Relaxed structures: CaHfO3/K0.5Ag0.5TaO3 on KTaO3(001)

Each layer is strained to the substrate's lattice, and an alloy is one ordered cell. In a superlattice, the layers' middles were held while the interfaces relaxed.

A superlattice of the two layers (Ag6Ca11Hf11K7O72Ta13), relaxed in r2SCAN:
120
Lattice="5.643 0 0 0 5.643 0 0 0 47.7104" pbc="T T T"
Ta 2.751 2.832 0.001
Hf 5.64 5.629 0.01
O 3.962 1.299 0.383
O 4.344 4.073 0.424
Ca 5.583 2.607 1.928
O 0.495 0.248 2.003
O 2.312 2.932 1.976
Ca 2.819 5.413 1.972
O 3.906 1.094 3.587
O 4.525 3.927 3.551
Hf 5.616 0.009 3.994
Hf 2.83 2.815 3.998
O 1.124 1.685 4.429
O 1.688 4.51 4.367
Ca 2.753 0.251 5.963
O 3.402 2.615 5.978
Ca 0.057 3.074 5.98
O 5.058 5.425 5.982
O 1.13 1.69 7.539
O 1.692 4.512 7.539
Hf 0 0 7.972
Hf 2.821 2.821 7.972
O 3.951 1.131 8.405
O 4.513 3.953 8.405
O 0.579 0.209 9.965
Ca 5.586 2.568 9.965
O 2.242 3.031 9.965
Ca 2.879 5.39 9.965
O 3.951 1.131 11.526
O 4.513 3.953 11.526
Hf 0 0 11.958
Hf 2.821 2.821 11.958
O 1.13 1.69 12.391
O 1.692 4.512 12.391
Ca 2.764 0.253 13.951
O 3.401 2.612 13.951
Ca 0.057 3.075 13.951
O 5.064 5.434 13.951
O 1.13 1.683 15.482
O 1.678 4.508 15.519
Hf 5.629 0.016 15.938
Hf 2.816 2.819 15.937
O 3.928 1.118 16.357
O 4.505 3.958 16.403
O 0.554 0.257 17.927
O 2.249 2.986 17.919
Ca 5.559 2.616 18.005
Ca 2.852 5.386 17.954
O 3.943 1.177 19.491
O 4.447 4.002 19.618
Hf 0.011 0.031 19.892
Hf 2.749 2.804 19.904
O 1.617 4.489 20.12
O 1.006 1.79 20.329
K 2.816 0.103 21.935
Ca 5.622 3.089 21.929
O 3.207 2.832 21.997
O 5.422 5.476 22.016
O 1.336 1.5 23.724
O 1.473 4.255 23.769
Ta 5.642 0.106 23.92
Ta 2.858 2.908 23.915
O 4.19 1.344 24.023
O 4.345 4.131 24.098
K 2.833 0.026 25.919
O 2.679 2.792 25.902
O 0.13 5.64 25.905
Ag 0.03 2.899 25.961
O 4.237 1.401 27.836
O 4.238 4.222 27.819
Ta 0.02 0.067 27.883
O 1.424 1.397 27.946
Ta 2.827 2.878 27.88
O 1.415 4.224 27.932
K 2.831 0.014 29.867
O 2.864 2.821 29.86
Ag 0.002 2.858 29.881
O 5.616 5.622 29.86
Ta 0 0 31.842
O 1.413 1.409 31.84
O 4.233 1.411 31.843
Ta 2.821 2.821 31.842
O 1.41 4.232 31.84
O 4.23 4.234 31.843
O 0.001 0 33.825
K 2.821 0 33.825
Ag 0 2.821 33.825
O 2.819 2.821 33.825
Ta 0 0 35.809
O 1.413 1.409 35.811
O 4.233 1.411 35.808
Ta 2.821 2.821 35.809
O 1.41 4.232 35.81
O 4.23 4.234 35.807
K 2.822 0 37.792
O 5.642 0 37.792
Ag 0 2.822 37.792
O 2.824 2.822 37.792
O 1.421 1.398 39.748
O 1.403 4.219 39.75
Ta 0.017 0.059 39.782
O 4.231 1.408 39.794
Ta 2.829 2.872 39.774
O 4.227 4.229 39.798
Ag 0.014 2.893 41.746
K 2.827 0.036 41.753
O 2.748 2.809 41.761
O 0.064 5.632 41.751
O 4.253 4.219 43.622
Ta 5.641 0.088 43.749
O 4.23 1.401 43.676
Ta 2.839 2.905 43.731
O 1.421 1.421 43.827
O 1.443 4.236 43.798
K 2.821 0.068 45.684
Ag 5.623 2.899 45.679
O 5.5 5.543 45.677
O 3.061 2.859 45.754
O 1.134 1.774 47.488
O 1.686 4.5 47.667
